Relaxed point defects in RuBiSe (P21/c)

Each is one defect in a periodic cell, named by the atoms that it adds and removes. Nearby atoms may have rearranged, and its site needn't be the most stable one. Unless it was free, the lattice is the bulk crystal's, which may come from another functional.

One Bi vacancy (Bi15Ru16Se16, charge +1), loosely relaxed in r2SCAN:
47
Lattice="-3.9087 6.4436 -6.0557 -3.9087 -6.4436 -6.0557 -9.1915 6.4436 5.9707" pbc="T T T"
Ru -7.045 0.105 -10.911
Bi -7.138 -0.895 -8.344
Se -10.564 4.084 -8.048
Ru -8.323 3.115 -7.941
Ru -4.715 -0.075 -7.234
Se -9.025 0.866 -7.152
Bi -12.453 2.329 -6.855
Bi -5.889 -4.118 -6.808
Bi -5.913 2.338 -6.849
Bi -8.463 4.119 -5.329
Se -5.382 -0.854 -5.002
Se -11.907 5.561 -5.026
Se -5.354 5.564 -5.009
Ru -9.675 0.079 -4.899
Ru -3.189 0.177 -4.881
Ru -9.662 6.527 -4.888
Ru -12.61 3.289 -4.269
Se -3.739 -4.019 -4.152
Ru -6.028 -3.151 -4.242
Ru -6.056 3.287 -4.248
Se -10.358 2.347 -4.126
Se -3.794 2.338 -4.086
Bi -13.786 7.341 -3.857
Bi -7.255 0.89 -3.801
Bi -7.23 7.332 -3.816
Bi -9.778 -0.905 -2.317
Bi -3.23 -0.91 -2.341
Bi -9.769 5.52 -2.298
Se -13.164 4.077 -1.98
Se -6.646 4.104 -1.996
Se -13.203 10.527 -2.049
Ru -10.921 3.102 -1.927
Ru -4.415 3.131 -1.859
Ru -10.973 9.589 -1.908
Ru -7.367 -0.082 -1.227
Ru -0.815 -0.091 -1.203
Se -11.679 0.847 -1.16
Ru -7.352 6.358 -1.246
Se -11.669 7.319 -1.153
Se -5.114 0.842 -1.1
Bi -8.562 2.321 -0.797
Bi -4.543 4.128 0.712
Bi -11.096 10.56 0.686
Se -7.999 5.536 0.988
Ru -8.631 3.284 1.742
Se -6.441 2.338 1.908
Bi -9.903 7.309 2.183

One Bi vacancy (Bi15Ru16Se16, charge -1), relaxed in r2SCAN:
47
Lattice="-3.9087 6.4436 -6.0557 -3.9087 -6.4436 -6.0557 -9.1915 6.4436 5.9707" pbc="T T T"
Bi -7.135 -0.893 -8.351
Se -10.575 4.084 -8.034
Ru -8.333 3.134 -7.926
Ru -4.732 -0.059 -7.25
Se -9.024 0.871 -7.161
Bi -5.885 -4.11 -6.803
Bi -12.463 2.329 -6.846
Bi -5.919 2.342 -6.841
Bi -8.463 4.102 -5.336
Se -5.369 -0.874 -4.999
Se -11.905 5.566 -5.018
Se -5.352 5.568 -5.003
Ru -9.666 0.066 -4.908
Ru -3.173 0.154 -4.883
Ru -16.228 6.525 -4.947
Ru -9.654 6.508 -4.886
Ru -12.606 3.285 -4.263
Ru -6.045 3.286 -4.252
Se -3.722 -3.979 -4.161
Ru -6.056 -3.158 -4.228
Se -10.343 2.328 -4.129
Se -3.791 2.323 -4.099
Bi -13.807 7.363 -3.869
Bi -7.248 0.886 -3.81
Bi -7.235 7.333 -3.81
Bi -9.785 -0.903 -2.324
Bi -3.228 -0.914 -2.339
Bi -9.769 5.517 -2.281
Se -13.238 10.531 -2.079
Se -6.646 4.092 -1.994
Ru -10.905 3.104 -1.936
Ru -4.398 3.135 -1.864
Se -13.136 4.087 -1.928
Ru -10.974 9.593 -1.908
Ru -7.375 -0.074 -1.231
Ru -0.812 -0.082 -1.203
Ru -7.359 6.366 -1.238
Se -11.685 7.329 -1.157
Se -5.115 0.849 -1.098
Se -11.668 0.867 -1.149
Bi -8.562 2.333 -0.808
Bi -4.55 4.108 0.721
Bi -11.091 10.556 0.687
Se -8.006 5.539 0.99
Ru -8.631 3.279 1.731
Se -6.452 2.322 1.889
Bi -9.899 7.314 2.19

One Bi vacancy (Bi15Ru16Se16, charge -3), loosely relaxed in r2SCAN:
47
Lattice="-3.9087 6.4436 -6.0557 -3.9087 -6.4436 -6.0557 -9.1915 6.4436 5.9707" pbc="T T T"
Ru -7.051 0.081 -10.913
Bi -7.13 -0.895 -8.353
Se -10.573 4.102 -8.033
Ru -8.331 3.139 -7.931
Ru -4.737 -0.052 -7.246
Se -9.008 0.863 -7.157
Bi -12.454 2.32 -6.855
Bi -5.88 -4.102 -6.81
Bi -5.917 2.359 -6.844
Bi -8.474 4.091 -5.34
Se -5.377 -0.87 -5.003
Se -11.906 5.575 -5.017
Se -5.357 5.56 -5.013
Ru -9.668 0.051 -4.91
Ru -3.181 0.166 -4.875
Ru -9.641 6.504 -4.887
Ru -12.624 3.289 -4.297
Se -3.72 -3.971 -4.168
Ru -6.056 -3.153 -4.23
Se -10.362 2.321 -4.166
Ru -6.054 3.281 -4.249
Se -3.797 2.329 -4.091
Bi -13.814 7.389 -3.867
Bi -7.266 0.884 -3.805
Bi -7.23 7.324 -3.809
Bi -9.802 -0.899 -2.326
Bi -3.215 -0.916 -2.349
Bi -9.774 5.501 -2.274
Se -13.231 10.536 -2.096
Ru -10.906 3.086 -1.996
Se -6.654 4.084 -1.99
Ru -4.397 3.131 -1.855
Se -13.118 4.093 -1.936
Ru -10.941 9.58 -1.855
Ru -7.337 6.361 -1.25
Ru -7.391 -0.056 -1.228
Ru -0.819 -0.074 -1.21
Se -5.119 0.845 -1.095
Se -11.657 0.88 -1.125
Se -11.682 7.326 -1.136
Bi -8.618 2.362 -0.771
Bi -4.547 4.097 0.725
Bi -11.103 10.562 0.698
Se -8.024 5.505 0.961
Ru -8.574 3.263 1.77
Se -6.424 2.319 1.918
Bi -9.879 7.311 2.175

One Bi vacancy (Bi15Ru16Se16, charge -2, atomic moments summing to 0.9 μB), relaxed in r2SCAN:
47
Lattice="-3.9087 6.4436 -6.0557 -3.9087 -6.4436 -6.0557 -9.1915 6.4436 5.9707" pbc="T T T"
Bi -7.131 -0.895 -8.353
Se -10.574 4.085 -8.029
Ru -8.329 3.136 -7.928
Ru -4.735 -0.057 -7.25
Se -9.019 0.867 -7.164
Bi -12.459 2.321 -6.85
Bi -5.882 -4.102 -6.805
Bi -5.917 2.348 -6.843
Bi -8.471 4.093 -5.337
Se -5.373 -0.872 -5.001
Se -11.908 5.573 -5.022
Se -5.356 5.571 -5.008
Ru -9.657 0.057 -4.912
Ru -3.175 0.153 -4.882
Ru -16.234 6.523 -4.944
Ru -9.648 6.504 -4.884
Ru -12.609 3.287 -4.285
Se -3.719 -3.975 -4.164
Ru -6.055 -3.153 -4.227
Ru -6.048 3.289 -4.25
Se -10.348 2.32 -4.147
Se -3.796 2.322 -4.097
Bi -13.814 7.37 -3.87
Bi -7.254 0.893 -3.807
Bi -7.236 7.332 -3.808
Bi -9.791 -0.893 -2.323
Bi -3.224 -0.915 -2.343
Bi -9.774 5.506 -2.275
Se -13.23 10.537 -2.082
Ru -10.907 3.091 -1.971
Se -6.656 4.081 -1.989
Ru -4.4 3.132 -1.861
Se -13.125 4.088 -1.931
Ru -10.953 9.59 -1.88
Ru -7.376 -0.07 -1.234
Ru -0.82 -0.074 -1.211
Ru -7.35 6.358 -1.244
Se -11.686 7.332 -1.151
Se -5.114 0.848 -1.094
Se -11.666 0.878 -1.138
Bi -8.595 2.336 -0.789
Bi -4.548 4.097 0.723
Bi -11.096 10.557 0.693
Se -8.011 5.536 0.984
Ru -8.611 3.279 1.754
Se -6.439 2.322 1.905
Bi -9.895 7.318 2.182

One Ru vacancy (Bi16Ru15Se16, charge -2), loosely relaxed in r2SCAN:
47
Lattice="-3.9087 6.4436 -6.0557 -3.9087 -6.4436 -6.0557 -9.1915 6.4436 5.9707" pbc="T T T"
Bi -7.246 -0.901 -8.429
Se -10.584 4.107 -8.04
Ru -8.339 3.191 -7.899
Ru -4.772 -0.081 -7.297
Se -9.026 0.878 -7.137
Bi -12.477 2.323 -6.855
Bi -5.897 -4.12 -6.819
Bi -5.911 2.342 -6.831
Bi -8.424 4.12 -5.318
Bi -14.979 4.162 -5.341
Se -5.362 -0.875 -5.041
Se -11.856 5.577 -5.022
Se -5.254 5.569 -4.961
Ru -9.646 0.091 -4.907
Ru -9.609 6.516 -4.909
Ru -12.582 3.279 -4.284
Ru -6.027 -3.144 -4.241
Se -10.331 2.352 -4.156
Ru -6.031 3.292 -4.238
Se -3.77 2.337 -4.12
Se -3.77 -4.064 -4.028
Bi -13.835 7.31 -3.983
Bi -7.229 0.885 -3.81
Bi -7.175 7.304 -3.812
Bi -3.229 -0.871 -2.286
Bi -9.817 -0.85 -2.301
Bi -9.775 5.559 -2.332
Se -13.22 4.086 -2.049
Se -6.659 4.087 -1.981
Se -13.198 10.531 -2.016
Ru -4.416 3.14 -1.866
Ru -10.965 3.156 -1.914
Ru -10.952 9.588 -1.892
Ru -7.356 -0.088 -1.232
Ru -0.821 -0.077 -1.227
Ru -7.359 6.36 -1.233
Se -11.713 7.313 -1.198
Se -11.654 0.885 -1.068
Se -5.114 0.865 -1.101
Bi -8.564 2.325 -0.799
Bi -11.111 4.097 0.7
Bi -4.551 4.112 0.722
Se -7.973 5.567 1.024
Ru -12.308 6.521 1.075
Ru -8.679 3.265 1.795
Se -6.426 2.33 1.917
Bi -9.866 7.329 2.198

One Ru vacancy (Bi16Ru15Se16, charge -4), relaxed in r2SCAN:
47
Lattice="-3.9087 6.4436 -6.0557 -3.9087 -6.4436 -6.0557 -9.1915 6.4436 5.9707" pbc="T T T"
Bi -7.175 -0.86 -8.451
Se -10.591 4.103 -8.04
Ru -8.348 3.175 -7.891
Ru -4.708 -0.083 -7.239
Se -9.013 0.862 -7.128
Bi -12.474 2.318 -6.86
Bi -5.896 -4.129 -6.825
Bi -5.908 2.328 -6.827
Bi -14.981 4.171 -5.35
Bi -8.418 4.121 -5.326
Se -5.361 -0.873 -5.027
Se -11.872 5.59 -5.02
Se -5.227 5.591 -4.97
Ru -9.663 0.089 -4.898
Ru -9.614 6.518 -4.913
Ru -12.58 3.286 -4.304
Ru -6.04 3.281 -4.252
Ru -6.045 -3.138 -4.237
Se -10.333 2.359 -4.152
Se -3.765 2.345 -4.107
Se -3.788 -4.091 -4.036
Bi -13.866 7.302 -3.905
Bi -7.235 0.89 -3.809
Bi -7.162 7.291 -3.838
Bi -3.253 -0.882 -2.287
Bi -9.837 -0.839 -2.301
Bi -9.768 5.557 -2.342
Se -13.218 4.091 -2.053
Se -6.644 4.079 -1.989
Se -13.209 10.538 -2.025
Ru -10.958 3.164 -1.911
Ru -4.392 3.16 -1.85
Ru -10.947 9.588 -1.892
Ru -0.885 -0.091 -1.315
Ru -7.382 -0.087 -1.227
Ru -7.348 6.349 -1.249
Se -11.681 7.315 -1.176
Se -5.133 0.877 -1.118
Se -11.648 0.865 -1.026
Bi -8.577 2.32 -0.79
Bi -11.115 4.09 0.704
Bi -4.54 4.128 0.713
Se -7.987 5.56 1.007
Ru -12.293 6.524 1.104
Ru -8.687 3.263 1.792
Se -6.43 2.332 1.91
Bi -9.864 7.338 2.187

One Se vacancy (Bi16Ru16Se15, charge -2), loosely relaxed in r2SCAN:
47
Lattice="-3.9087 6.4436 -6.0557 -3.9087 -6.4436 -6.0557 -9.1915 6.4436 5.9707" pbc="T T T"
Bi -7.43 -0.54 -8.133
Se -10.543 4.084 -8.062
Ru -8.276 3.206 -7.989
Ru -4.709 -0.09 -7.253
Bi -5.921 -4.095 -6.851
Bi -5.96 2.303 -6.843
Bi -8.44 4.101 -5.366
Se -11.873 5.564 -5.053
Se -5.318 -0.883 -5.017
Se -5.312 5.562 -5.009
Ru -16.188 6.539 -4.961
Ru -9.629 6.522 -4.927
Ru -9.589 0.037 -4.74
Ru -6.034 -3.156 -4.266
Ru -12.578 3.288 -4.31
Ru -6.029 3.292 -4.257
Se -3.789 -4.082 -4.153
Se -10.328 2.319 -4.169
Se -3.784 2.367 -4.102
Bi -7.211 0.884 -3.874
Bi -13.797 7.314 -3.835
Bi -7.158 7.316 -3.753
Bi -9.813 5.54 -2.371
Bi -9.764 -0.918 -2.293
Bi -3.225 -0.88 -2.297
Se -13.23 4.107 -2.059
Se -6.69 4.078 -2.02
Se -13.209 10.519 -2.031
Ru -10.978 3.141 -1.915
Ru -4.438 3.165 -1.855
Ru -10.963 9.584 -1.881
Ru -7.36 -0.088 -1.252
Ru -7.511 6.271 -1.309
Ru -0.802 -0.09 -1.212
Se -11.662 0.874 -1.145
Se -5.113 0.891 -1.109
Se -11.668 7.328 -1.141
Bi -8.553 2.315 -0.812
Bi -8.54 8.712 -0.81
Bi -11.076 4.114 0.657
Bi -4.529 4.126 0.718
Bi -11.096 10.572 0.717
Se -7.935 5.565 0.997
Ru -12.27 6.521 1.099
Ru -8.685 3.272 1.766
Se -6.429 2.338 1.909
Bi -9.833 7.307 2.171

One Se vacancy (Bi16Ru16Se15, charge -1, atomic moments summing to 0.9 μB), loosely relaxed in r2SCAN:
47
Lattice="-3.9087 6.4436 -6.0557 -3.9087 -6.4436 -6.0557 -9.1915 6.4436 5.9707" pbc="T T T"
Bi -7.418 -0.571 -8.154
Se -10.543 4.094 -8.059
Ru -8.283 3.206 -7.988
Ru -4.708 -0.089 -7.252
Bi -5.917 -4.099 -6.852
Bi -12.429 2.292 -6.862
Bi -5.966 2.3 -6.846
Bi -8.445 4.099 -5.369
Se -5.327 -0.881 -5.017
Se -5.316 5.549 -5.012
Se -11.878 5.564 -5.045
Ru -16.194 6.535 -4.959
Ru -9.631 6.524 -4.917
Ru -9.62 0.056 -4.826
Ru -6.035 -3.15 -4.265
Ru -12.58 3.294 -4.301
Ru -6.033 3.29 -4.255
Se -10.339 2.329 -4.176
Se -3.793 -4.086 -4.149
Se -3.789 2.361 -4.107
Bi -7.224 0.875 -3.856
Bi -13.797 7.317 -3.834
Bi -7.165 7.317 -3.772
Bi -9.788 5.543 -2.351
Bi -9.772 -0.909 -2.315
Bi -3.229 -0.883 -2.296
Se -13.22 4.108 -2.05
Se -6.678 4.072 -2.009
Se -13.208 10.514 -2.026
Ru -10.967 3.136 -1.91
Ru -4.435 3.147 -1.862
Ru -10.958 9.585 -1.888
Ru -7.413 6.301 -1.281
Ru -7.365 -0.087 -1.25
Ru -0.805 -0.094 -1.207
Se -11.665 0.87 -1.145
Se -5.113 0.884 -1.104
Se -11.662 7.331 -1.135
Bi -8.554 2.316 -0.804
Bi -11.087 4.108 0.666
Bi -4.531 4.12 0.705
Bi -11.097 10.569 0.714
Se -7.963 5.552 1.005
Ru -12.276 6.52 1.097
Ru -8.683 3.277 1.77
Se -6.427 2.345 1.906
Bi -9.851 7.322 2.181

One interstitial Bi atom (Bi17Ru16Se16, charge +1), loosely relaxed in r2SCAN:
49
Lattice="-3.9087 6.4436 -6.0557 -3.9087 -6.4436 -6.0557 -9.1915 6.4436 5.9707" pbc="T T T"
Bi -6.872 -1.128 -8.428
Bi -9.214 0.586 -8.403
Se -10.581 4.058 -8.012
Ru -8.305 3.151 -7.948
Ru -4.668 -0.09 -7.226
Bi -5.736 2.412 -6.846
Se -8.161 1.23 -6.197
Bi -8.468 4.143 -5.303
Se -5.372 5.562 -5.058
Se -5.37 -0.859 -4.987
Se -11.994 5.534 -5.003
Ru -16.182 6.511 -4.986
Ru -9.78 6.493 -4.934
Ru -9.688 0.099 -4.767
Ru -6.074 -3.127 -4.253
Ru -12.637 3.288 -4.256
Se -3.746 -3.995 -4.206
Ru -6.038 3.339 -4.221
Se -3.814 2.34 -4.106
Se -10.401 2.358 -4.104
Bi -7.557 7.48 -4.037
Bi -13.807 7.355 -3.84
Bi -7.154 0.903 -3.594
Bi -9.875 5.531 -2.366
Bi -9.792 -0.921 -2.28
Bi -3.23 -0.873 -2.289
Se -13.16 10.618 -2.065
Se -6.74 4.047 -1.966
Se -13.2 4.072 -1.987
Ru -10.989 3.136 -1.887
Ru -10.972 9.584 -1.9
Ru -4.443 3.128 -1.842
Ru -7.575 6.297 -1.253
Ru -7.415 -0.154 -1.155
Ru -0.809 -0.067 -1.204
Se -11.667 0.873 -1.152
Se -5.168 0.854 -1.105
Se -11.665 7.321 -1.143
Bi -8.609 2.289 -0.772
Bi -2.019 2.309 -0.76
Bi -8.578 8.729 -0.783
Bi -11.065 4.181 0.654
Bi -4.602 4.161 0.701
Bi -11.108 10.537 0.664
Se -8.015 5.574 1.034
Ru -12.315 6.537 1.116
Ru -8.713 3.307 1.781
Se -6.507 2.361 1.892
Bi -9.885 7.332 2.198

One interstitial Bi atom (Bi17Ru16Se16, charge +3), relaxed in r2SCAN:
49
Lattice="-3.9087 6.4436 -6.0557 -3.9087 -6.4436 -6.0557 -9.1915 6.4436 5.9707" pbc="T T T"
Bi -7.137 -0.93 -8.381
Ru -8.318 3.126 -7.9
Bi -11.004 3.34 -7.692
Se -8.992 0.795 -7.129
Bi -5.911 -4.136 -6.805
Bi -5.896 2.307 -6.828
Bi -8.463 4.101 -5.327
Se -5.398 -0.844 -5.233
Se -11.912 5.528 -5.044
Se -5.327 5.535 -4.968
Ru -9.687 0.049 -4.898
Ru -16.214 6.517 -4.943
Ru -9.671 6.513 -4.899
Ru -6.083 -3.147 -4.227
Se -10.394 2.325 -4.171
Ru -12.651 3.241 -4.238
Ru -6.042 3.289 -4.243
Se -3.81 -4.118 -4.117
Se -3.809 2.306 -4.113
Bi -7.35 0.994 -3.874
Bi -13.801 7.321 -3.923
Bi -7.241 7.252 -3.818
Se -5.698 -1.233 -2.667
Bi -9.8 5.448 -2.38
Bi -9.786 -0.955 -2.312
Bi -2.987 -0.934 -2.316
Se -13.22 4.063 -2.032
Se -6.654 4.06 -1.984
Se -13.21 10.509 -2.009
Ru -10.983 3.097 -1.906
Ru -11.035 9.528 -1.898
Ru -4.411 3.139 -1.844
Ru -13.923 6.338 -1.384
Ru -7.336 -0.089 -1.243
Ru -7.375 6.282 -1.222
Se -11.74 7.228 -1.234
Ru -0.762 -0.097 -1.126
Se -11.63 0.848 -1.117
Se -5.083 0.972 -0.98
Bi -8.561 2.312 -0.804
Bi -9.102 8.249 -0.508
Bi -11.114 4.074 0.657
Bi -4.584 4.091 0.748
Bi -11.141 10.547 0.696
Se -7.983 5.494 1.069
Ru -12.298 6.468 1.079
Ru -8.699 3.266 1.772
Se -6.456 2.323 1.927
Bi -9.876 7.285 2.317

One interstitial Bi atom (Bi17Ru16Se16, charge +5), loosely relaxed in r2SCAN:
49
Lattice="-3.9087 6.4436 -6.0557 -3.9087 -6.4436 -6.0557 -9.1915 6.4436 5.9707" pbc="T T T"
Bi -7.165 -0.902 -8.344
Se -10.488 4.184 -8.098
Ru -8.326 3.133 -7.941
Ru -4.762 -0.088 -7.255
Se -9.041 0.874 -7.169
Bi -12.374 2.545 -6.903
Bi -5.963 -4.105 -6.784
Bi -5.935 2.319 -6.828
Bi -8.387 4.103 -5.423
Se -11.908 5.629 -5.099
Se -5.333 -0.88 -5.006
Se -5.374 5.571 -4.955
Ru -9.635 6.552 -5.013
Ru -9.594 0.084 -4.925
Ru -16.233 6.518 -4.942
Ru -12.553 3.385 -4.28
Ru -6.053 -3.142 -4.238
Se -10.326 2.336 -4.207
Ru -6.034 3.302 -4.25
Se -3.933 -4.229 -4.057
Se -3.794 2.341 -4.113
Bi -13.818 7.32 -3.9
Bi -7.195 0.907 -3.833
Bi -7.279 7.354 -3.797
Bi -9.796 5.234 -2.793
Bi -9.725 -0.886 -2.285
Bi -3.191 -0.907 -2.322
Se -13.226 4.095 -2.009
Se -6.66 4.112 -2.001
Se -13.241 10.539 -2.003
Ru -10.996 3.045 -1.916
Ru -4.423 3.148 -1.884
Ru -10.993 9.62 -1.925
Ru -7.327 -0.068 -1.271
Se -11.926 7.505 -1.345
Se -5.088 0.882 -1.182
Ru -7.399 6.377 -1.216
Ru -0.831 -0.095 -1.131
Se -11.656 0.815 -1.121
Bi -8.517 2.346 -0.811
Bi -9.868 6.315 -0.14
Bi -11.218 3.816 0.731
Bi -4.534 4.117 0.705
Bi -11.116 10.548 0.688
Ru -12.264 6.529 1.068
Se -7.759 5.481 1.334
Ru -8.664 3.293 1.799
Se -6.426 2.36 1.864
Bi -9.802 7.565 2.528

One interstitial Bi atom (Bi17Ru16Se16, charge +4, atomic moments summing to 0.9 μB), loosely relaxed in r2SCAN:
49
Lattice="-3.9087 6.4436 -6.0557 -3.9087 -6.4436 -6.0557 -9.1915 6.4436 5.9707" pbc="T T T"
Bi -7.15 -0.905 -8.344
Se -10.52 4.166 -8.079
Ru -8.34 3.126 -7.937
Ru -4.754 -0.075 -7.253
Se -9.026 0.869 -7.165
Bi -12.4 2.493 -6.897
Bi -5.953 -4.096 -6.79
Bi -5.929 2.333 -6.833
Bi -8.384 4.113 -5.44
Se -11.894 5.624 -5.087
Se -5.353 -0.867 -5.006
Se -5.376 5.574 -4.969
Ru -9.636 6.569 -5.028
Ru -9.58 0.098 -4.917
Ru -16.236 6.512 -4.946
Ru -6.035 3.315 -4.252
Ru -12.558 3.372 -4.278
Ru -6.07 -3.144 -4.231
Se -10.325 2.35 -4.203
Se -3.795 2.363 -4.119
Se -3.964 -4.264 -4.04
Bi -13.809 7.316 -3.896
Bi -7.196 0.921 -3.824
Bi -7.275 7.361 -3.803
Bi -9.682 5.217 -2.81
Bi -9.724 -0.878 -2.285
Bi -3.203 -0.906 -2.329
Se -13.216 4.105 -2.008
Se -6.649 4.112 -1.994
Se -13.235 10.552 -2.011
Ru -10.991 3.068 -1.909
Ru -4.416 3.155 -1.883
Ru -10.984 9.633 -1.928
Ru -7.337 -0.054 -1.268
Se -11.896 7.51 -1.317
Se -5.09 0.888 -1.188
Ru -7.379 6.379 -1.225
Ru -0.833 -0.086 -1.146
Se -11.664 0.829 -1.129
Bi -8.523 2.351 -0.799
Bi -9.911 6.165 -0.141
Bi -4.537 4.121 0.704
Bi -11.103 10.559 0.679
Bi -11.267 3.792 0.769
Ru -12.32 6.556 1.093
Se -7.738 5.492 1.31
Ru -8.657 3.303 1.797
Se -6.422 2.36 1.87
Bi -9.815 7.553 2.483

One interstitial Ru atom (Bi16Ru17Se16, charge +2), relaxed in r2SCAN:
49
Lattice="-3.9087 6.4436 -6.0557 -3.9087 -6.4436 -6.0557 -9.1915 6.4436 5.9707" pbc="T T T"
Bi -7.138 -0.873 -8.338
Se -10.579 4.083 -8.062
Ru -8.32 3.13 -7.921
Ru -4.718 -0.087 -7.245
Se -9.036 0.899 -7.159
Bi -12.455 2.325 -6.844
Bi -5.911 2.308 -6.817
Bi -8.383 -2.242 -5.378
Bi -8.466 4.074 -5.333
Se -5.337 -0.874 -4.985
Se -11.912 5.518 -5.041
Se -5.371 5.553 -5.005
Ru -16.228 6.505 -4.961
Ru -9.667 0.103 -4.912
Ru -9.661 6.509 -4.906
Ru -12.618 3.293 -4.286
Ru -6.03 -3.151 -4.241
Se -10.386 2.338 -4.17
Ru -6.063 3.284 -4.239
Se -3.812 -4.131 -4.117
Se -3.8 2.324 -4.136
Se -10.5 8.553 -3.916
Bi -7.245 0.896 -3.821
Bi -13.822 7.284 -3.848
Bi -7.226 7.341 -3.814
Bi -9.803 -0.912 -2.363
Bi -3.167 -0.98 -2.34
Bi -9.758 5.497 -2.299
Se -13.258 4.085 -2.029
Se -6.524 4.186 -1.958
Se -13.222 10.505 -2.031
Ru -11.033 3.132 -1.932
Ru -4.347 3.15 -1.933
Ru -10.96 9.567 -1.867
Ru -7.375 -0.091 -1.237
Ru -0.836 -0.11 -1.202
Se -5.071 0.739 -1.151
Se -11.731 0.828 -1.173
Ru -7.349 6.375 -1.241
Se -11.664 7.278 -1.11
Bi -8.85 2.161 -0.818
Bi -2.013 2.294 -0.757
Ru -6.391 2.476 -0.115
Bi -11.138 4.089 0.666
Bi -11.122 10.551 0.699
Se -7.994 5.56 1.013
Ru -12.293 6.498 1.1
Ru -8.7 3.246 1.751
Bi -9.888 7.323 2.195

One interstitial Ru atom (Bi16Ru17Se16, charge +3, atomic moments summing to 2.8 μB), loosely relaxed in r2SCAN:
49
Lattice="-3.9087 6.4436 -6.0557 -3.9087 -6.4436 -6.0557 -9.1915 6.4436 5.9707" pbc="T T T"
Bi -7.139 -0.875 -8.343
Se -10.586 4.088 -8.051
Ru -8.332 3.125 -7.931
Ru -4.725 -0.098 -7.236
Se -9.04 0.886 -7.16
Bi -12.459 2.324 -6.841
Bi -5.916 2.306 -6.829
Bi -8.342 -2.235 -5.338
Bi -8.465 4.07 -5.333
Se -5.333 -0.869 -4.974
Se -11.901 5.524 -5.015
Se -5.369 5.556 -5.016
Ru -16.23 6.5 -4.962
Ru -9.656 0.08 -4.905
Ru -9.653 6.506 -4.898
Ru -12.609 3.291 -4.28
Ru -6.033 -3.145 -4.234
Se -10.383 2.326 -4.172
Ru -6.045 3.287 -4.248
Se -3.812 -4.131 -4.119
Se -3.794 2.329 -4.142
Se -10.425 8.601 -3.935
Bi -7.238 0.898 -3.808
Bi -13.811 7.289 -3.844
Bi -7.225 7.332 -3.815
Bi -3.152 -0.996 -2.343
Bi -9.805 -0.928 -2.349
Bi -9.777 5.496 -2.294
Se -13.261 4.083 -2.029
Se -6.561 4.191 -2.025
Se -13.216 10.501 -2.047
Ru -11.044 3.12 -1.938
Ru -4.373 3.136 -1.919
Ru -10.971 9.561 -1.852
Ru -7.377 -0.081 -1.207
Ru -0.839 -0.12 -1.205
Se -11.739 0.82 -1.181
Ru -7.36 6.37 -1.239
Se -5.077 0.751 -1.121
Se -11.673 7.277 -1.116
Bi -8.89 2.146 -0.817
Bi -2.008 2.294 -0.758
Ru -6.418 2.546 -0.194
Bi -11.132 4.088 0.666
Bi -11.11 10.549 0.701
Se -7.998 5.561 1.02
Ru -12.291 6.499 1.11
Ru -8.684 3.253 1.742
Bi -9.887 7.328 2.195

One interstitial Ru atom (Bi16Ru17Se16, charge +1, atomic moments summing to 0.9 μB), loosely relaxed in r2SCAN:
49
Lattice="-3.9087 6.4436 -6.0557 -3.9087 -6.4436 -6.0557 -9.1915 6.4436 5.9707" pbc="T T T"
Bi -7.138 -0.88 -8.34
Se -10.573 4.081 -8.054
Ru -8.313 3.122 -7.932
Ru -4.723 -0.091 -7.244
Se -9.035 0.897 -7.161
Bi -12.46 2.328 -6.848
Bi -5.91 2.311 -6.819
Bi -8.395 -2.245 -5.368
Bi -8.459 4.078 -5.34
Se -5.338 -0.88 -4.988
Se -11.912 5.523 -5.032
Se -5.364 5.548 -5.005
Ru -16.221 6.505 -4.963
Ru -9.657 0.108 -4.91
Ru -9.667 6.489 -4.895
Ru -12.614 3.289 -4.286
Ru -6.034 -3.154 -4.239
Se -10.376 2.343 -4.169
Ru -6.05 3.277 -4.243
Se -3.811 -4.13 -4.125
Se -3.793 2.322 -4.139
Se -10.453 8.582 -3.916
Bi -7.237 0.891 -3.813
Bi -13.814 7.293 -3.848
Bi -7.232 7.333 -3.825
Bi -9.804 -0.931 -2.362
Bi -3.18 -0.972 -2.333
Bi -9.761 5.497 -2.301
Se -13.255 4.085 -2.03
Se -6.542 4.18 -1.976
Se -13.229 10.511 -2.034
Ru -11.034 3.127 -1.931
Ru -4.351 3.144 -1.933
Ru -10.983 9.569 -1.845
Ru -7.383 -0.107 -1.238
Ru -0.842 -0.105 -1.201
Se -11.73 0.823 -1.177
Ru -7.351 6.382 -1.241
Se -5.086 0.754 -1.137
Se -11.671 7.276 -1.116
Bi -8.849 2.151 -0.815
Bi -2.018 2.301 -0.757
Ru -6.408 2.509 -0.129
Bi -11.13 4.091 0.668
Bi -11.118 10.551 0.704
Se -7.984 5.559 1.012
Ru -12.292 6.495 1.1
Ru -8.705 3.258 1.756
Bi -9.885 7.319 2.191

One interstitial Ru atom (Bi16Ru17Se16, charge +5, atomic moments summing to 0.9 μB), relaxed in r2SCAN:
49
Lattice="-3.9087 6.4436 -6.0557 -3.9087 -6.4436 -6.0557 -9.1915 6.4436 5.9707" pbc="T T T"
Bi -7.113 -0.873 -8.354
Se -10.548 4.082 -8.021
Ru -8.33 3.109 -7.915
Ru -4.697 -0.09 -7.225
Se -9.043 0.896 -7.182
Bi -12.478 2.347 -6.884
Bi -5.894 -4.118 -6.804
Bi -5.928 2.299 -6.831
Bi -8.475 4.096 -5.354
Bi -8.143 -2.203 -5.327
Se -5.292 -0.858 -4.957
Ru -9.667 0.032 -4.963
Se -11.905 5.532 -5.043
Se -5.362 5.573 -5.034
Ru -16.219 6.507 -4.97
Ru -9.673 6.495 -4.907
Ru -12.592 3.28 -4.277
Ru -6.088 3.298 -4.252
Ru -5.982 -3.154 -4.198
Se -3.768 -4.121 -4.114
Se -10.335 2.325 -4.147
Se -3.824 2.359 -4.094
Bi -7.251 7.362 -3.853
Bi -7.239 0.874 -3.801
Bi -13.801 7.28 -3.846
Bi -9.789 -0.928 -2.327
Bi -3.246 -0.922 -2.284
Bi -9.816 5.533 -2.346
Se -6.538 4.299 -2.194
Se -13.211 4.093 -2.033
Se -13.249 10.514 -2.003
Ru -10.99 3.106 -1.921
Ru -10.989 9.562 -1.928
Ru -4.441 3.166 -1.822
Ru -7.37 -0.123 -1.233
Ru -0.839 -0.089 -1.197
Se -11.709 0.835 -1.179
Ru -7.391 6.328 -1.24
Se -5.123 0.854 -1.103
Se -11.655 7.3 -1.112
Bi -8.692 2.186 -0.807
Ru -6.748 3.944 0.116
Bi -11.115 4.118 0.672
Bi -11.12 10.544 0.676
Se -8.064 5.716 1.026
Ru -12.29 6.535 1.121
Ru -8.742 3.275 1.835
Se -6.569 2.216 1.9
Bi -9.995 7.424 2.267
